Relaxed structures from a DFT study of Mo((CH3)3CNH)(NH) adsorbed on Mo/N-terminated β-Mo2N(001)

They can include metastable forms and reference structures, such as a clean host or a free molecule. Learned potentials proposed many of the starting structures, and made any amorphous part.

A slab (C4H11Mo73N38), relaxed in rev-vdW-DF2 with the first 72 atoms held:
126
Lattice="12.0037 0 0 -3.0009 9.0027 0 0 0 30" pbc="T T F"
Mo 1.511 1.5 6
Mo 7.512 1.5 6
Mo -1.49 4.501 6
Mo 4.511 4.501 6
Mo 1.51 7.502 6
Mo 7.512 7.502 6
N 0.01 0 6.094
N 6.012 0 6.094
N 3.011 3.001 6.094
N 9.013 3.001 6.094
N 0.01 6.002 6.094
N 6.012 6.002 6.094
Mo 4.511 1.5 6.189
Mo 10.513 1.5 6.189
Mo 1.511 4.501 6.189
Mo 7.512 4.501 6.189
Mo -1.49 7.502 6.189
Mo 4.511 7.502 6.189
Mo 3.011 0 7.997
Mo 9.013 0 7.997
Mo 0.01 3.001 7.997
Mo 6.012 3.001 7.997
Mo 3.011 6.002 7.997
Mo 9.013 6.002 7.997
N 1.511 1.5 8.091
N 7.512 1.5 8.091
N -1.49 4.501 8.091
N 4.511 4.501 8.091
N 1.51 7.502 8.091
N 7.512 7.502 8.091
Mo 0.01 0 8.185
Mo 6.012 0 8.185
Mo 3.011 3.001 8.185
Mo 9.013 3.001 8.185
Mo 0.01 6.002 8.185
Mo 6.012 6.002 8.185
Mo 4.511 1.5 9.993
Mo 10.513 1.5 9.993
Mo 1.511 4.501 9.993
Mo 7.512 4.501 9.993
Mo -1.49 7.502 9.993
Mo 4.511 7.502 9.993
N 3.011 0 10.088
N 9.013 0 10.088
N 0.01 3.001 10.088
N 6.012 3.001 10.088
N 3.011 6.002 10.088
N 9.013 6.002 10.088
Mo 1.511 1.5 10.182
Mo 7.512 1.5 10.182
Mo -1.49 4.501 10.182
Mo 4.511 4.501 10.182
Mo 1.51 7.502 10.182
Mo 7.512 7.502 10.182
Mo 0.01 0 11.99
Mo 6.012 0 11.99
Mo 3.011 3.001 11.99
Mo 9.013 3.001 11.99
Mo 0.01 6.002 11.99
Mo 6.012 6.002 11.99
N 4.511 1.5 12.084
N 10.513 1.5 12.084
N 1.511 4.501 12.084
N 7.512 4.501 12.084
N -1.49 7.502 12.084
N 4.511 7.502 12.084
Mo 3.011 0 12.178
Mo 9.013 0 12.178
Mo 0.01 3.001 12.178
Mo 6.012 3.001 12.178
Mo 3.011 6.002 12.178
Mo 9.013 6.002 12.178
N 6.014 0.001 14.043
N 3.017 2.993 14.05
N 0.024 5.979 14.049
N 6.001 6.024 14.05
Mo 1.522 1.466 14.127
Mo 7.513 1.522 14.143
N 9 3.012 14.053
Mo 4.5 4.507 14.145
Mo 10.485 4.502 14.139
N -2.976 8.991 14.05
Mo 10.52 1.501 14.239
Mo 1.528 7.497 14.154
Mo 7.529 7.515 14.162
Mo 4.512 1.489 14.26
Mo 1.563 4.539 14.25
Mo 7.518 4.525 14.251
Mo -1.488 7.485 14.251
Mo 4.471 7.468 14.257
Mo 3.054 3.002 16.043
Mo 6.009 3.005 15.98
Mo 6.015 5.944 16.041
Mo 0.001 6.032 16.037
Mo 3.001 5.977 15.974
Mo 9.007 6.001 15.99
Mo 0.001 8.992 15.984
Mo 8.973 0.013 16.05
Mo 11.904 0.092 16.125
Mo 9.138 2.926 16.108
Mo 0.028 3 16.073
Mo 2.976 8.981 16.058
N 1.573 1.465 16.25
N 7.451 1.534 16.248
N 4.5 4.506 16.347
N -1.5 4.557 16.277
N 7.501 7.447 16.288
N 1.513 7.478 16.334
Mo 10.546 1.486 17.863
N -0.159 2.814 18.125
H 6.186 0.401 18.237
N 9.087 0.011 18.261
H 3.738 7.66 18.439
H 6.543 8.097 18.382
H 0.321 3.389 18.823
H 7.667 2.257 18.909
C 3.673 8.653 18.91
C 8.059 0.153 19.344
C 7.953 1.623 19.763
H 2.988 8.585 19.77
H 8.915 1.994 20.163
H 5.582 7.242 20.259
C 5.531 8.308 20.536
H 7.197 1.746 20.554
H 6.533 8.629 20.862
H 4.842 8.407 21.387

A slab (C4H11Mo73N38), relaxed in rev-vdW-DF2 with the first 72 atoms held:
126
Lattice="12.0037 0 0 -3.0009 9.0027 0 0 0 30" pbc="T T F"
Mo 1.511 1.5 6
Mo 7.512 1.5 6
Mo -1.49 4.501 6
Mo 4.511 4.501 6
Mo 1.51 7.502 6
Mo 7.512 7.502 6
N 0.01 0 6.094
N 6.012 0 6.094
N 3.011 3.001 6.094
N 9.013 3.001 6.094
N 0.01 6.002 6.094
N 6.012 6.002 6.094
Mo 4.511 1.5 6.189
Mo 10.513 1.5 6.189
Mo 1.511 4.501 6.189
Mo 7.512 4.501 6.189
Mo -1.49 7.502 6.189
Mo 4.511 7.502 6.189
Mo 3.011 0 7.997
Mo 9.013 0 7.997
Mo 0.01 3.001 7.997
Mo 6.012 3.001 7.997
Mo 3.011 6.002 7.997
Mo 9.013 6.002 7.997
N 1.511 1.5 8.091
N 7.512 1.5 8.091
N -1.49 4.501 8.091
N 4.511 4.501 8.091
N 1.51 7.502 8.091
N 7.512 7.502 8.091
Mo 0.01 0 8.185
Mo 6.012 0 8.185
Mo 3.011 3.001 8.185
Mo 9.013 3.001 8.185
Mo 0.01 6.002 8.185
Mo 6.012 6.002 8.185
Mo 4.511 1.5 9.993
Mo 10.513 1.5 9.993
Mo 1.511 4.501 9.993
Mo 7.512 4.501 9.993
Mo -1.49 7.502 9.993
Mo 4.511 7.502 9.993
N 3.011 0 10.088
N 9.013 0 10.088
N 0.01 3.001 10.088
N 6.012 3.001 10.088
N 3.011 6.002 10.088
N 9.013 6.002 10.088
Mo 1.511 1.5 10.182
Mo 7.512 1.5 10.182
Mo -1.49 4.501 10.182
Mo 4.511 4.501 10.182
Mo 1.51 7.502 10.182
Mo 7.512 7.502 10.182
Mo 0.01 0 11.99
Mo 6.012 0 11.99
Mo 3.011 3.001 11.99
Mo 9.013 3.001 11.99
Mo 0.01 6.002 11.99
Mo 6.012 6.002 11.99
N 4.511 1.5 12.084
N 10.513 1.5 12.084
N 1.511 4.501 12.084
N 7.512 4.501 12.084
N -1.49 7.502 12.084
N 4.511 7.502 12.084
Mo 3.011 0 12.178
Mo 9.013 0 12.178
Mo 0.01 3.001 12.178
Mo 6.012 3.001 12.178
Mo 3.011 6.002 12.178
Mo 9.013 6.002 12.178
N 0.001 0.006 14.027
N 8.997 3.017 14.039
N 0.01 5.999 14.026
N 6.011 0.001 14.058
N 3.017 2.991 14.06
Mo -1.467 4.493 14.081
N 6.011 6.007 14.056
Mo 7.515 7.528 14.124
Mo 1.51 1.465 14.173
Mo 7.496 1.515 14.152
Mo 4.525 4.496 14.166
Mo 7.441 4.45 14.232
Mo 1.487 7.491 14.154
Mo 4.537 1.527 14.252
Mo 10.502 1.518 14.255
Mo 1.501 4.491 14.254
Mo -1.455 7.532 14.251
Mo 4.52 7.514 14.265
Mo 8.988 0.004 15.977
Mo -0.012 3.009 15.972
Mo 3.004 3.046 16.049
Mo 6 3.007 15.991
Mo 8.968 2.978 16.032
Mo 3.029 6 15.974
Mo 0.07 0.035 16.128
Mo 6.028 0.009 16.054
Mo 5.98 5.992 16.057
Mo -0.08 8.907 16.062
N 10.488 4.459 16.195
Mo 0.01 6.064 16.166
Mo 9.112 6.102 16.155
N 7.445 7.536 16.239
N 7.481 1.516 16.348
N 1.548 1.557 16.295
N 1.569 7.512 16.282
N 4.514 4.497 16.361
Mo -1.725 7.295 17.952
H 0.301 2.777 18.216
N -0.228 6.172 18.215
N 8.966 8.908 18.33
H 8.01 8.527 18.435
H 10.606 2.238 18.585
H 2.24 1.317 18.829
H 0.485 6.03 18.938
C -0.372 2.31 18.976
C 0.167 0.934 19.396
C 1.659 1.05 19.724
H -0.371 3.015 19.823
H 2.055 0.098 20.118
H 10.32 0.404 20.431
H 1.822 1.825 20.489
C 11.4 0.468 20.641
H 8.748 8.475 20.957
H 11.543 1.166 21.478

A slab (C4H11Mo73N38), relaxed in rev-vdW-DF2 with the first 72 atoms held:
126
Lattice="12.0037 0 0 -3.0009 9.0027 0 0 0 30" pbc="T T F"
Mo 1.511 1.5 6
Mo 7.512 1.5 6
Mo -1.49 4.501 6
Mo 4.511 4.501 6
Mo 1.51 7.502 6
Mo 7.512 7.502 6
N 0.01 0 6.094
N 6.012 0 6.094
N 3.011 3.001 6.094
N 9.013 3.001 6.094
N 0.01 6.002 6.094
N 6.012 6.002 6.094
Mo 4.511 1.5 6.189
Mo 10.513 1.5 6.189
Mo 1.511 4.501 6.189
Mo 7.512 4.501 6.189
Mo -1.49 7.502 6.189
Mo 4.511 7.502 6.189
Mo 3.011 0 7.997
Mo 9.013 0 7.997
Mo 0.01 3.001 7.997
Mo 6.012 3.001 7.997
Mo 3.011 6.002 7.997
Mo 9.013 6.002 7.997
N 1.511 1.5 8.091
N 7.512 1.5 8.091
N -1.49 4.501 8.091
N 4.511 4.501 8.091
N 1.51 7.502 8.091
N 7.512 7.502 8.091
Mo 0.01 0 8.185
Mo 6.012 0 8.185
Mo 3.011 3.001 8.185
Mo 9.013 3.001 8.185
Mo 0.01 6.002 8.185
Mo 6.012 6.002 8.185
Mo 4.511 1.5 9.993
Mo 10.513 1.5 9.993
Mo 1.511 4.501 9.993
Mo 7.512 4.501 9.993
Mo -1.49 7.502 9.993
Mo 4.511 7.502 9.993
N 3.011 0 10.088
N 9.013 0 10.088
N 0.01 3.001 10.088
N 6.012 3.001 10.088
N 3.011 6.002 10.088
N 9.013 6.002 10.088
Mo 1.511 1.5 10.182
Mo 7.512 1.5 10.182
Mo -1.49 4.501 10.182
Mo 4.511 4.501 10.182
Mo 1.51 7.502 10.182
Mo 7.512 7.502 10.182
Mo 0.01 0 11.99
Mo 6.012 0 11.99
Mo 3.011 3.001 11.99
Mo 9.013 3.001 11.99
Mo 0.01 6.002 11.99
Mo 6.012 6.002 11.99
N 4.511 1.5 12.084
N 10.513 1.5 12.084
N 1.511 4.501 12.084
N 7.512 4.501 12.084
N -1.49 7.502 12.084
N 4.511 7.502 12.084
Mo 3.011 0 12.178
Mo 9.013 0 12.178
Mo 0.01 3.001 12.178
Mo 6.012 3.001 12.178
Mo 3.011 6.002 12.178
Mo 9.013 6.002 12.178
N -0.003 0.023 14.048
N 9.013 3.003 14.048
N 3.025 8.983 14.049
N 3.025 2.991 14.05
Mo -1.486 4.523 14.142
Mo 4.522 4.468 14.133
N -0.002 6.014 14.052
N 6.015 5.996 14.052
Mo 1.483 7.501 14.135
Mo 7.498 7.512 14.149
Mo 1.527 1.513 14.152
Mo 7.528 1.493 14.157
Mo 1.515 4.504 14.238
Mo -1.486 7.525 14.25
Mo 4.512 1.484 14.25
Mo 10.47 1.464 14.255
Mo 7.509 4.493 14.259
Mo 4.561 7.54 14.252
Mo 6.004 0.032 16.038
Mo 6.008 2.993 15.986
Mo 6.05 6.005 16.046
Mo 9.01 6.005 15.976
Mo 9.013 8.946 16.038
Mo 0.005 8.999 15.985
Mo 6.005 8.989 15.982
Mo -0.022 2.989 16.054
Mo 8.978 2.989 16.053
Mo 2.912 3.102 16.116
Mo 0.12 5.911 16.117
Mo 3.022 6.005 16.08
N 10.452 4.525 16.245
N 1.511 1.445 16.271
N 7.515 1.48 16.342
N 4.575 4.47 16.26
N 7.502 7.507 16.349
N 1.496 7.555 16.268
Mo 1.521 4.505 17.869
N 2.828 5.826 18.132
H 0.789 2.119 18.316
H 9.368 2.595 18.304
N 0.161 2.938 18.252
H 9.814 4.326 18.646
H 3.346 6.357 18.836
H 10.8 0.731 19.026
C 9.81 3.304 19.045
C -0.785 2.83 19.409
C 11.161 1.365 19.854
H 9.15 3.269 19.925
H 0.153 1.005 20.158
H -0.208 4.771 20.22
C -0.241 3.715 20.543
H 10.477 1.238 20.706
H 0.775 3.398 20.826
H -0.877 3.66 21.441

A slab (C4H11Mo73N38), relaxed in rev-vdW-DF2 with the first 72 atoms held:
126
Lattice="12.0037 0 0 -3.0009 9.0027 0 0 0 30" pbc="T T F"
Mo 1.511 1.5 6
Mo 7.512 1.5 6
Mo -1.49 4.501 6
Mo 4.511 4.501 6
Mo 1.51 7.502 6
Mo 7.512 7.502 6
N 0.01 0 6.094
N 6.012 0 6.094
N 3.011 3.001 6.094
N 9.013 3.001 6.094
N 0.01 6.002 6.094
N 6.012 6.002 6.094
Mo 4.511 1.5 6.189
Mo 10.513 1.5 6.189
Mo 1.511 4.501 6.189
Mo 7.512 4.501 6.189
Mo -1.49 7.502 6.189
Mo 4.511 7.502 6.189
Mo 3.011 0 7.997
Mo 9.013 0 7.997
Mo 0.01 3.001 7.997
Mo 6.012 3.001 7.997
Mo 3.011 6.002 7.997
Mo 9.013 6.002 7.997
N 1.511 1.5 8.091
N 7.512 1.5 8.091
N -1.49 4.501 8.091
N 4.511 4.501 8.091
N 1.51 7.502 8.091
N 7.512 7.502 8.091
Mo 0.01 0 8.185
Mo 6.012 0 8.185
Mo 3.011 3.001 8.185
Mo 9.013 3.001 8.185
Mo 0.01 6.002 8.185
Mo 6.012 6.002 8.185
Mo 4.511 1.5 9.993
Mo 10.513 1.5 9.993
Mo 1.511 4.501 9.993
Mo 7.512 4.501 9.993
Mo -1.49 7.502 9.993
Mo 4.511 7.502 9.993
N 3.011 0 10.088
N 9.013 0 10.088
N 0.01 3.001 10.088
N 6.012 3.001 10.088
N 3.011 6.002 10.088
N 9.013 6.002 10.088
Mo 1.511 1.5 10.182
Mo 7.512 1.5 10.182
Mo -1.49 4.501 10.182
Mo 4.511 4.501 10.182
Mo 1.51 7.502 10.182
Mo 7.512 7.502 10.182
Mo 0.01 0 11.99
Mo 6.012 0 11.99
Mo 3.011 3.001 11.99
Mo 9.013 3.001 11.99
Mo 0.01 6.002 11.99
Mo 6.012 6.002 11.99
N 4.511 1.5 12.084
N 10.513 1.5 12.084
N 1.511 4.501 12.084
N 7.512 4.501 12.084
N -1.49 7.502 12.084
N 4.511 7.502 12.084
Mo 3.011 0 12.178
Mo 9.013 0 12.178
Mo 0.01 3.001 12.178
Mo 6.012 3.001 12.178
Mo 3.011 6.002 12.178
Mo 9.013 6.002 12.178
N 3.009 3.005 14.023
N 9.01 3.001 14.05
N 3.013 8.996 14.027
N 0.01 0.004 14.058
Mo 7.518 1.476 14.082
N -0.005 6.011 14.055
N 6.021 5.99 14.052
Mo 1.54 1.504 14.153
Mo 4.497 4.482 14.15
Mo 10.497 4.509 14.164
Mo 7.57 4.558 14.233
Mo 1.515 7.533 14.15
Mo 7.526 7.498 14.163
Mo 4.495 1.479 14.251
Mo 10.503 1.498 14.264
Mo 1.508 4.523 14.251
Mo -1.526 7.482 14.25
Mo 4.518 7.494 14.255
Mo 9.015 0.001 15.975
Mo -0.017 3.005 15.969
Mo 0.007 5.991 16.043
Mo 3.01 5.998 15.981
Mo 6.03 6.035 16.043
Mo 9.008 6.001 15.991
Mo 11.975 0.004 16.056
Mo 3.101 0.112 16.079
Mo 5.918 2.886 16.136
Mo 3.003 2.998 16.132
Mo 9.041 3.033 16.051
Mo 5.955 0.005 16.167
N 7.57 1.502 16.194
N 1.45 1.51 16.269
N 4.526 4.559 16.257
N 1.482 7.464 16.282
N -1.494 4.527 16.356
N 7.523 7.496 16.356
Mo 4.673 1.643 17.949
N 5.861 0.206 18.221
N 2.955 2.833 18.319
H 2.813 5.648 18.286
H 2.194 2.146 18.436
H 4.455 5.076 18.772
H 0.783 4.355 18.852
H 3.147 8.552 18.952
C 3.41 5.167 19.096
C 2.801 3.809 19.445
C 1.309 3.981 19.748
H 0.851 3.021 20.039
H 3.357 5.843 19.963
H 4.611 3.127 20.461
H 1.152 4.698 20.567
C 3.531 3.233 20.671
H 3.126 2.242 20.93
H 3.426 3.888 21.55

A slab (C4H11Mo73N38), relaxed in rev-vdW-DF2 with the first 72 atoms held:
126
Lattice="12.0037 0 0 -3.0009 9.0027 0 0 0 30" pbc="T T F"
Mo 1.511 1.5 6
Mo 7.512 1.5 6
Mo -1.49 4.501 6
Mo 4.511 4.501 6
Mo 1.51 7.502 6
Mo 7.512 7.502 6
N 0.01 0 6.094
N 6.012 0 6.094
N 3.011 3.001 6.094
N 9.013 3.001 6.094
N 0.01 6.002 6.094
N 6.012 6.002 6.094
Mo 4.511 1.5 6.189
Mo 10.513 1.5 6.189
Mo 1.511 4.501 6.189
Mo 7.512 4.501 6.189
Mo -1.49 7.502 6.189
Mo 4.511 7.502 6.189
Mo 3.011 0 7.997
Mo 9.013 0 7.997
Mo 0.01 3.001 7.997
Mo 6.012 3.001 7.997
Mo 3.011 6.002 7.997
Mo 9.013 6.002 7.997
N 1.511 1.5 8.091
N 7.512 1.5 8.091
N -1.49 4.501 8.091
N 4.511 4.501 8.091
N 1.51 7.502 8.091
N 7.512 7.502 8.091
Mo 0.01 0 8.185
Mo 6.012 0 8.185
Mo 3.011 3.001 8.185
Mo 9.013 3.001 8.185
Mo 0.01 6.002 8.185
Mo 6.012 6.002 8.185
Mo 4.511 1.5 9.993
Mo 10.513 1.5 9.993
Mo 1.511 4.501 9.993
Mo 7.512 4.501 9.993
Mo -1.49 7.502 9.993
Mo 4.511 7.502 9.993
N 3.011 0 10.088
N 9.013 0 10.088
N 0.01 3.001 10.088
N 6.012 3.001 10.088
N 3.011 6.002 10.088
N 9.013 6.002 10.088
Mo 1.511 1.5 10.182
Mo 7.512 1.5 10.182
Mo -1.49 4.501 10.182
Mo 4.511 4.501 10.182
Mo 1.51 7.502 10.182
Mo 7.512 7.502 10.182
Mo 0.01 0 11.99
Mo 6.012 0 11.99
Mo 3.011 3.001 11.99
Mo 9.013 3.001 11.99
Mo 0.01 6.002 11.99
Mo 6.012 6.002 11.99
N 4.511 1.5 12.084
N 10.513 1.5 12.084
N 1.511 4.501 12.084
N 7.512 4.501 12.084
N -1.49 7.502 12.084
N 4.511 7.502 12.084
Mo 3.011 0 12.178
Mo 9.013 0 12.178
Mo 0.01 3.001 12.178
Mo 6.012 3.001 12.178
Mo 3.011 6.002 12.178
Mo 9.013 6.002 12.178
N 0.007 0.003 14.024
N 6.011 0 14.048
N 0.012 5.995 14.027
N 3.018 2.988 14.056
N 9 3.011 14.05
N 6.013 6.005 14.058
Mo 1.516 7.478 14.086
Mo 1.5 1.476 14.165
Mo 7.496 1.507 14.157
Mo 4.564 1.554 14.235
Mo -1.485 4.53 14.151
Mo 4.526 4.497 14.163
Mo 7.472 4.479 14.247
Mo -1.502 7.484 14.25
Mo 7.542 7.506 14.155
Mo 10.507 1.52 14.253
Mo 1.514 4.49 14.256
Mo 4.507 7.504 14.264
Mo 6.039 0.033 16.049
Mo 8.987 0.006 15.972
Mo 0.003 2.998 15.983
Mo 3.025 3.042 16.047
Mo 6.004 3 15.991
Mo 8.994 2.996 16.039
Mo 3.018 6 15.974
Mo 0.029 0.013 16.13
Mo 5.978 6.012 16.057
Mo 9.105 6.125 16.096
Mo -0.077 8.88 16.116
Mo -0.044 6.009 16.166
N 1.571 7.498 16.196
N 1.54 1.561 16.279
N 10.48 4.462 16.279
N 7.457 7.527 16.274
N 7.505 1.526 16.352
N 4.527 4.499 16.356
Mo -1.355 7.621 17.944
H 0.377 2.755 18.233
N -0.15 6.202 18.219
N 9.001 8.904 18.33
H 10.649 2.273 18.536
H 8.124 8.389 18.479
H 2.247 1.281 18.991
C -0.343 2.317 18.968
H 0.187 5.574 18.953
C 0.13 0.927 19.415
C 1.602 1.006 19.842
H -0.356 3.02 19.817
H 1.949 0.036 20.25
H 10.207 0.428 20.308
C 11.269 0.47 20.598
H 1.746 1.754 20.637
H 8.576 8.471 20.934
H 11.363 1.164 21.447
